Relaxed surfaces of Be2Sn2AsP3 (C2)

Miller indices refer to the conventional cell with roughly a = 12.3 Å, b = 5.5 Å, c = 5.5 Å, beta = 116.2°. A slab's termination, or an adsorbate's site, needn't be the most stable one. Unless it was free, the lattice is the bulk crystal's, which may come from another functional.

A (110) slab (3 As, 6 Be, 9 P and 6 Sn atoms), relaxed in r2SCAN with the first 10 atoms held:
24
Lattice="5.4587 0 0 -2.7117 6.1279 0 0 0 28.5944" pbc="T T F"
Be 4.042 1.171 11.679
As 0 2.92 12.028
Sn -1.381 4.915 12.937
P 2.99 0.601 13.524
Sn 1.381 2.442 14.168
P 2.729 4.399 15
Be 4.129 0 15.31
P -0.279 1.815 15.969
Be -1.417 3.603 16.567
As 0 5.352 16.916
As 1.993 5.694 7.461
Sn 3.991 2.437 7.733
P 0.458 4.427 8.74
Sn -1.423 6.1 9.257
P 2.759 1.971 10.019
Be 1.503 3.695 10.49
P 2.472 5.508 11.169
Sn 1.339 1.231 17.784
P 2.982 3.049 18.448
Sn 1.309 4.846 19.104
P -0.057 0.739 19.897
Be -1.031 2.683 19.969
Be -1.366 5.622 20.687
P -0.053 4.171 21.113

A (001) slab (6 As, 12 Be, 18 P and 12 Sn atoms), relaxed in r2SCAN:
48
Lattice="5.4593 0 0 0 12.2399 0 0 0 28.9608" pbc="T T F"
As 2.378 11.184 7.236
Sn 0.428 8.929 7.374
Sn 2.407 1.472 8.2
P 1.243 3.688 8.309
P 3.906 10.145 8.679
Be 2.407 5.285 9.209
P 1.591 7.386 9.362
Be 5.303 11.552 9.426
P 4.461 1.249 9.632
Be 0.019 3.117 10.052
Be 2.688 9.121 10.184
P 4.105 4.795 10.464
P 1.369 10.82 10.71
Sn 0.055 6.755 11.267
Sn 2.796 0.545 11.477
As 1.086 2.439 11.996
As 3.799 8.522 12.067
Sn 2.791 4.304 12.592
Sn 0.031 10.351 12.776
P 1.359 6.221 13.416
P 4.121 0.08 13.559
Be 5.451 1.8 13.892
Be 2.712 7.867 13.965
P 4.412 3.664 14.406
P 1.683 9.712 14.555
Be 5.442 5.509 14.996
Be 2.721 11.576 15.069
P 1.391 1.056 15.401
P 4.088 7.155 15.545
Sn 2.761 3.025 16.184
Sn 0.061 9.072 16.369
As 1.07 4.853 16.893
As 3.815 10.937 16.964
Sn 0.066 0.592 17.484
Sn 2.784 6.621 17.694
P 4.099 2.556 18.251
P 1.375 8.581 18.497
Be 5.418 4.255 18.777
Be 2.749 10.259 18.909
P 1.731 12.127 19.329
Be 2.573 1.824 19.535
P 4.321 5.99 19.599
Be 5.136 8.091 19.752
P 1.176 3.231 20.282
P 3.973 9.688 20.652
Sn 5.137 11.904 20.761
Sn 3.158 4.447 21.586
As 5.108 2.192 21.725

A (110) slab (6 As, 12 Be, 18 P and 12 Sn atoms), relaxed in r2SCAN with the first 20 atoms held:
48
Lattice="6.7011 0 0 -2.2832 9.9836 0 0 0 28.9433" pbc="T T F"
Be 1.644 0.822 11.679
Be 3.853 5.814 11.679
As 4.879 3.81 12.028
As 0.387 8.802 12.028
Sn 0.561 4.266 12.937
Sn 2.77 9.258 12.937
P 1.549 2.014 13.524
P 3.758 7.006 13.524
Sn 3.883 2.741 14.168
Sn -0.609 7.733 14.168
P 5.127 0.716 15
P 0.635 5.708 15
Be 0.538 1.216 15.31
Be 2.747 6.208 15.31
P 3.982 4.512 15.969
P -0.51 9.504 15.969
Be -0.624 4.83 16.567
Be 1.585 9.822 16.567
As 0.402 2.826 16.916
As 2.611 7.818 16.916
As 0.087 0.852 7.48
Sn 4.662 4.945 7.775
Sn 2.416 0.143 8.529
P 1.379 7.987 8.472
P -0.381 2.833 8.751
Sn 2.027 3.899 9.141
Sn 3.697 8.757 9.261
P 5.011 6.599 9.912
P 3.018 1.805 10.225
Be 0.428 7.182 10.369
Be 5.166 2.148 10.511
P 6.279 0.444 11.139
P 1.732 5.529 11.081
Sn 2.787 3.249 17.771
Sn -1.731 8.333 17.919
P 3.777 1.014 18.365
P -0.714 6.027 18.445
Sn 6.097 1.807 19.025
Sn 1.558 6.898 19.18
P 2.774 4.696 19.837
Be 4.874 4.835 19.856
P -1.641 9.839 20.018
Be 2.979 0.239 20.224
Be 3.594 3.148 20.936
P 5.831 3.274 21.031
Be 3.125 9.656 21.018
P 1.483 8.418 21.102
As 4.435 1.545 22.048

A (111) slab (4 As, 8 Be, 12 P and 8 Sn atoms), relaxed in r2SCAN with the first 16 atoms held:
32
Lattice="6.7011 0 0 -0.0149 7.7202 0 0 0 24.7595" pbc="T T F"
P 6.026 0.752 10.321
As 2.655 3.09 10.3
P 6.235 4.995 10.635
P 2.888 6.533 10.642
Be 5 6.724 11.199
Sn 1.659 0.908 11.28
Sn 5.038 2.867 11.293
Be 1.63 4.862 11.299
P 1.534 4.616 13.482
As 4.864 6.954 13.461
P 1.758 1.138 13.795
P 5.112 2.677 13.803
Be 0.523 2.868 14.359
Sn 3.868 4.772 14.44
Be 3.853 1.006 14.459
Sn 0.546 6.731 14.453
As 1.276 6.887 6.866
P 4.613 4.606 7.042
Be 0.475 0.931 7.894
Be 3.821 2.89 7.978
P 1.673 2.747 8.081
Sn 0.137 4.87 8.138
P 5.078 1.036 8.228
Sn 3.508 6.616 8.152
P 3.653 0.82 16.578
As 0.261 2.961 16.582
P 3.858 4.938 16.943
Be 5.999 4.874 17.007
P 0.52 6.614 16.963
Be 2.662 6.718 17
Sn 2.587 2.813 17.893
Sn 5.858 0.922 17.958

A (11-1) slab (3 As, 6 Be, 9 P and 6 Sn atoms), relaxed in r2SCAN with the first 8 atoms held:
24
Lattice="6.7011 0 0 -2.2683 6.3208 0 0 0 24.3381" pbc="T T F"
As 1.763 2.532 11
Sn 6.081 1.54 11.224
Be 1.626 4.794 11.227
P 3.739 5.351 11.418
P 0.392 5.36 12.956
Be 4.997 4.697 13.09
Sn 2.759 1.555 13.184
P 5.093 2.514 13.338
As 4.031 5.629 7.027
P 1.62 2.076 7.309
Sn 1.85 4.445 7.743
Be -0.314 1.418 7.828
P 4.87 2.194 9.097
Be 2.762 1.569 9.151
Sn 4.982 4.716 9.292
P 0.586 5.719 9.48
As 3.945 5.745 14.864
Be 6.075 1.679 15.148
Sn 1.598 4.699 15.096
P 1.506 2.192 15.296
Be 3.016 1.359 16.56
Sn -1.49 4.444 16.682
P 4.975 2.057 17.044
P 0.643 5.619 17.237

A (100) slab (6 As, 12 Be, 18 P and 12 Sn atoms), relaxed in r2SCAN with the first 20 atoms held:
48
Lattice="5.4587 0 0 0 10.9186 0 0 0 30.7392" pbc="T T F"
As 2.747 1.634 12.626
P 0.018 3.774 12.626
As 2.747 7.094 12.626
P 0.018 9.233 12.626
Be 4.164 2.726 14.036
Sn 1.366 5.391 14.008
Be 4.164 8.185 14.036
Sn 1.366 10.85 14.008
P 5.215 1.328 15.368
P 3.026 4.057 15.371
P 5.215 6.787 15.368
P 3.026 9.516 15.371
Sn 1.416 2.661 16.732
Be 4.077 5.455 16.703
Sn 1.416 8.12 16.732
Be 4.077 10.915 16.703
P 2.765 1.044 18.113
As 0.035 4.364 18.113
P 2.765 6.503 18.113
As 0.035 9.823 18.113
As 0.677 9.097 7.088
P 2.1 7.17 7.175
Sn 3.49 2.068 8.428
Sn 4.075 8.133 8.426
Be 1.606 5.884 8.805
Be 1.135 10.495 8.809
P 0.2 1.333 9.74
P 2.491 4.093 9.745
P 0.14 6.798 9.968
P 2.593 9.533 9.956
Be 1.31 2.745 11.135
Be 1.324 8.182 11.227
Sn 4.079 5.336 11.261
Sn 4.175 10.886 11.294
Sn 4.066 8.156 19.445
Sn 4.162 2.607 19.478
Be 1.458 5.454 19.513
Be 1.472 0.015 19.604
P 2.643 4.069 20.771
P 0.189 6.804 20.784
P 0.291 1.363 20.993
P 2.582 9.521 20.999
Be 1.176 3.155 21.934
Be 1.646 7.766 21.931
Sn 4.165 5.404 22.314
Sn 4.75 10.257 22.312
P 0.681 4.439 23.564
As 2.102 6.366 23.651

A (31-1) slab (4 As, 8 Be, 12 P and 8 Sn atoms), relaxed in r2SCAN with the first 16 atoms held:
32
Lattice="6.7155 0 0 -0.0139 7.7202 0 0 0 24.7179" pbc="T T F"
Sn 0.518 0.906 10.319
Be 3.949 2.863 10.294
Be 0.486 4.861 10.305
Sn 3.864 6.726 10.354
As 1.774 3.089 10.93
P 5.115 4.611 10.952
P 4.899 1.133 11.262
P 1.527 6.531 11.271
Be 1.716 6.719 13.447
Be 4.982 0.996 13.458
Sn 1.645 2.861 13.508
Sn 5.001 4.762 13.473
P 2.896 0.747 14.105
As 6.256 6.945 14.083
P 6.023 2.667 14.424
P 2.666 4.988 14.416
Sn 5.884 2.915 6.85
Sn 2.5 4.685 6.841
Be 6.105 6.736 7.737
As 3.876 6.848 7.749
P 0.521 0.828 7.81
Be 2.655 0.967 7.757
P 3.65 2.762 8.187
P 0.282 4.889 8.179
P 1.761 4.716 16.532
Sn 3.526 0.78 16.598
As 5.113 2.979 16.647
Sn 0.169 6.841 16.634
Be 0.617 2.822 16.827
Be 3.851 4.899 16.851
P 1.346 1.091 17.768
P 4.672 6.573 17.789

A (101) slab (6 As, 12 Be, 18 P and 12 Sn atoms), relaxed in r2SCAN:
48
Lattice="5.4593 0 0 0 15.4538 0 0 0 24.3545" pbc="T T F"
As 1.087 3.87 7.112
P 1.644 11.548 7.147
P 1.392 15.227 7.07
P 1.279 8.022 7.309
Sn 2.557 1.863 7.705
Sn 2.468 5.979 7.73
Be 2.443 13.421 7.675
Be 2.521 9.714 7.775
Be 0.079 7.694 9.146
P 4.203 9.42 9.073
Sn 0.185 11.497 9.118
P 4.477 5.769 9.236
Be 0.088 3.86 9.287
As 3.914 13.433 9.299
Sn 0.133 15.386 9.28
P 4.27 2.096 9.491
P 1.49 3.654 10.987
Be 2.799 1.886 11.169
Sn 2.885 5.758 11.234
As 1.164 7.697 11.198
Sn 2.867 9.677 11.211
P 1.759 15.414 11.213
Be 2.805 13.473 11.3
P 1.435 11.747 11.354
P 4.165 13.277 13.001
Sn 0.155 3.812 13.121
P 4.489 9.611 13.141
Be 0.075 11.551 13.054
Sn 0.137 15.348 13.144
As 3.893 1.874 13.156
Be 0.069 7.684 13.185
P 4.22 5.916 13.368
P 1.54 7.475 14.864
P 1.748 3.801 15.119
Be 2.818 5.71 15.068
Sn 2.863 9.638 15.074
As 1.184 11.591 15.055
Be 2.808 1.877 15.209
Sn 2.915 13.527 15.236
P 1.473 0.151 15.281
Sn 5.198 3.592 16.624
Sn 5.286 7.707 16.649
Be 5.251 15.31 16.579
Be 5.173 11.603 16.68
P 4.009 1.549 17.045
As 3.817 5.7 17.242
P 4.374 13.476 17.208
P 4.122 9.797 17.284

A (10-1) slab (4 As, 8 Be, 12 P and 8 Sn atoms), relaxed in r2SCAN:
32
Lattice="5.4593 0 0 0 10.9728 0 0 0 25.1557" pbc="T T F"
Sn 3.085 2.603 7.209
As 5.109 4.509 7.946
P 1.312 8.277 8.098
Be 5.448 9.824 8.068
P 4.118 0.325 8.451
P 1.103 2.969 8.929
Sn 5.45 6.675 9.65
Sn 2.692 9.62 9.774
Be 5.357 1.42 9.894
Be 2.486 3.939 10.204
P 4.026 2.722 11.026
P 1.671 5.625 11.229
As 1.035 10.952 11.248
P 4.086 8.152 11.333
Sn 0.014 4.166 12.493
Be 2.691 6.999 12.582
Be 5.421 9.451 12.574
Sn 2.743 1.311 12.663
P 1.356 8.298 13.823
As 3.765 5.499 13.907
P 4.401 10.826 13.927
P 1.297 2.755 14.13
Be 5.216 1.539 14.951
Be 2.627 4.057 15.261
Sn 5.422 6.831 15.382
Sn 2.72 9.775 15.506
P 3.832 2.508 16.227
P 1.389 5.153 16.705
Be 2.718 6.626 17.088
P 4.041 8.173 17.058
As 2.379 0.969 17.21
Sn 0.355 2.874 17.946

A (210) slab (6 As, 12 Be, 18 P and 12 Sn atoms), relaxed in r2SCAN with the first 16 atoms held:
48
Lattice="5.4587 0 0 0.0354 15.4796 0 0 0 24.3733" pbc="T T F"
As 5.459 4.623 11.01
P 5.18 0.969 11.228
Be 4.042 2.854 11.231
Sn 4.078 6.804 11.243
P 0.279 8.71 11.227
Be 4.164 14.518 11.177
Sn 4.128 10.66 11.256
P 5.476 12.78 11.428
As 2.747 14.288 12.945
Be 1.417 8.704 13.112
Sn 1.331 0.989 13.178
P 2.99 2.896 13.162
Sn 1.381 4.845 13.191
P 2.468 10.634 13.163
Be 1.33 12.519 13.166
P 2.729 6.965 13.363
As 0.07 0.736 6.983
P 0.337 4.928 7.228
P 5.333 12.611 7.223
P 0.258 9 7.315
Sn 4.431 2.933 7.742
Sn 4.46 6.996 7.741
Be 4.519 10.726 7.753
Be 4.402 14.409 7.767
As 2.743 10.411 9.056
Be 1.411 4.874 9.215
Sn 1.315 12.581 9.217
Sn 1.359 0.941 9.288
P 2.464 6.789 9.266
Be 1.31 8.659 9.252
P 2.988 14.486 9.321
P 2.67 3.11 9.485
As 5.392 8.485 14.889
Be 4.094 2.891 15.105
P 5.18 4.804 15.124
Be 4.041 6.68 15.123
Sn 4.068 10.724 15.129
P 0.251 12.611 15.076
Sn 4.07 14.541 15.218
P 5.43 1.174 15.303
Be 1.65 0.831 16.586
Be 1.695 12.614 16.618
Sn 1.686 4.648 16.696
Sn 1.742 8.718 16.682
As 2.966 2.558 17.156
P 3.077 6.696 17.155
P 2.563 14.462 17.16
P 2.793 10.867 17.326

A (30-1) slab (6 As, 12 Be, 18 P and 12 Sn atoms), relaxed in r2SCAN:
48
Lattice="5.4593 0 0 0 15.5037 0 0 0 24.3189" pbc="T T F"
As 1.171 15.487 7.036
P 1.376 11.823 7.081
P 1.694 7.732 7.196
P 1.545 3.565 7.282
Be 0.265 1.909 7.74
Sn 0.391 5.635 7.693
Sn 0.302 9.689 7.753
Be 0.286 13.589 7.752
Sn 2.668 0.028 9.097
P 4.058 2.148 9.052
Be 2.658 3.822 9.194
As 3.76 5.824 9.211
Be 2.645 7.812 9.24
Sn 2.722 11.704 9.246
P 4.325 13.625 9.311
P 3.988 9.513 9.487
P 1.312 7.951 11.002
Sn 5.455 1.924 11.151
P 1.615 3.881 11.164
Sn 5.448 5.801 11.23
Be 5.392 9.658 11.237
As 1.024 11.653 11.213
Be 5.386 13.666 11.239
P 1.37 15.323 11.313
P 4.1 13.795 13.006
As 3.753 1.962 13.106
Be 2.662 3.956 13.082
Sn 2.718 7.813 13.089
Be 2.657 15.452 13.08
P 4.344 9.733 13.155
Sn 2.725 11.691 13.167
P 4.041 5.664 13.317
P 1.259 4.101 14.832
P 1.595 15.493 15.008
Sn 5.452 1.911 15.073
Be 5.375 5.802 15.079
As 1.031 7.79 15.107
Be 5.387 9.793 15.125
Sn 5.397 13.587 15.222
P 1.329 11.467 15.267
Be 3.016 0.026 16.567
Sn 3.032 3.925 16.566
Sn 3.121 7.98 16.626
Be 2.994 11.705 16.579
P 4.275 10.049 17.037
P 4.424 5.883 17.123
P 4.105 1.791 17.238
As 3.9 13.631 17.283

A (201) slab (8 As, 16 Be, 24 P and 16 Sn atoms), relaxed in r2SCAN:
64
Lattice="5.4593 0 0 0 19.683 0 0 0 26.4523" pbc="T T F"
Sn 0.496 7.41 7.039
As 2.451 0.954 7.293
P 4.023 5.734 7.566
P 1.416 15.985 7.718
Sn 2.675 18.186 8.001
P 1.561 12.213 8.382
Be 4.902 4.016 8.462
P 4.189 1.937 8.609
Be 2.408 14.186 8.594
P 1.307 8.538 9.288
Be 2.437 10.47 9.266
Be 5.407 0.434 9.525
Sn 2.748 6.434 9.616
Sn 0.162 16.28 9.898
P 4.268 18.381 9.884
As 1.023 4.435 10.073
As 3.878 14.404 10.224
Sn 0.107 12.437 10.359
Sn 2.756 2.57 10.642
P 4.112 10.363 10.631
P 1.405 0.511 11.036
Be 5.412 8.629 11.031
P 4.367 6.744 11.536
Be 2.76 18.514 11.516
P 1.718 16.64 11.85
Be 5.423 4.888 12.071
Be 2.776 14.766 12.213
P 1.387 13.079 12.508
P 4.1 3.244 12.678
Sn 2.798 11.005 12.715
Sn 0.022 1.154 13.046
As 1.079 9.056 12.982
Sn 2.752 7.132 13.406
As 3.809 18.913 13.47
Sn 0.068 16.964 13.737
P 1.371 5.042 13.774
P 4.117 14.89 13.944
Be 0.046 13.203 14.239
Be 2.693 3.398 14.381
P 4.448 11.329 14.602
P 1.638 1.542 14.916
Be 0.03 9.454 14.937
P 4.135 7.775 15.416
Be 2.683 19.34 15.421
Sn 0.026 5.716 15.81
P 1.383 17.606 15.821
Sn 2.836 15.531 16.093
As 1.148 13.564 16.228
As 3.753 3.851 16.38
P 1.539 9.588 16.569
Sn 2.892 11.688 16.554
Sn 0.018 1.851 16.837
Be 2.677 7.852 16.927
Be 5.167 17.499 17.186
P 4.037 19.431 17.165
P 1.46 6.349 17.843
Be 5.138 13.783 17.858
Be 2.173 4.27 17.99
P 4.291 15.756 18.07
Sn 5.405 9.782 18.452
P 4.145 11.984 18.734
P 1.294 2.552 18.886
As 5.181 7.331 19.16
Sn 3.226 0.875 19.413

A (20-1) slab (9 As, 18 Be, 27 P and 18 Sn atoms), relaxed in r2SCAN with the first 30 atoms held:
72
Lattice="6.7155 0 0 0.0583 14.9639 0 0 0 28.2873" pbc="T T F"
Be 3.997 4.761 11.385
Be 1.778 9.749 11.385
Be 6.274 14.737 11.385
As 2.709 2.994 12.021
As 0.49 7.982 12.021
As 4.986 12.97 12.021
Be 0.533 3.221 12.657
Be 5.03 8.209 12.657
Be 2.811 13.197 12.657
P 6.299 1.268 13.001
P 4.08 6.256 13.001
P 1.861 11.244 13.001
Sn 3.964 1.689 13.874
Sn 1.745 6.677 13.874
Sn 6.242 11.665 13.874
P 0.723 4.452 14.462
P 5.219 9.44 14.462
P 3 14.428 14.462
Sn 0.604 0.194 15.049
Sn 5.101 5.182 15.049
Sn 2.882 10.17 15.049
P 3.85 3.166 15.923
P 1.631 8.154 15.923
P 6.128 13.142 15.923
Be 1.764 3.768 16.266
Be 6.26 8.756 16.266
Be 4.041 13.744 16.266
As 0.476 2.001 16.902
As 4.972 6.989 16.902
As 2.753 11.976 16.902
As 2.655 7.808 6.905
As 5.558 5.044 7.048
As 0.648 14.428 7.237
Be 3.422 5.733 7.562
P 1.473 1.569 7.907
P 4.229 12.291 8.022
Be 0.95 8.584 8.064
P 6.17 6.985 8.272
Be 5.378 14.093 8.263
Sn 6.122 2.872 8.822
Sn 1.868 12.725 8.883
Sn 3.894 7.779 9.149
P 0.825 10.367 9.443
P 5.035 0.675 9.632
P 2.981 5.413 9.619
Sn 5.188 11.218 10.069
Sn 2.63 1.152 10.155
Sn 0.661 6.084 10.295
P 6.081 4.108 11.06
P 3.889 9.273 11.106
P 1.609 14.049 11.072
Be 4.993 2.195 17.507
Be 2.774 7.185 17.509
Be 0.552 12.17 17.505
P 4.123 0.241 17.93
P 1.906 5.228 17.933
P 6.406 10.214 17.929
Sn 4.089 10.715 18.749
Sn 1.805 0.734 18.752
Sn 6.304 5.734 18.757
P 5.111 3.516 19.261
P 2.891 8.504 19.259
P 0.67 13.486 19.259
Sn 2.86 4.402 20.245
Sn 5.145 14.395 20.247
Be 4.407 7.693 20.345
Sn 0.658 9.43 20.256
Be 6.604 2.664 20.351
Be 2.164 12.638 20.353
P 1.749 2.103 20.882
P 6.261 7.117 20.877
P 4.032 12.092 20.876
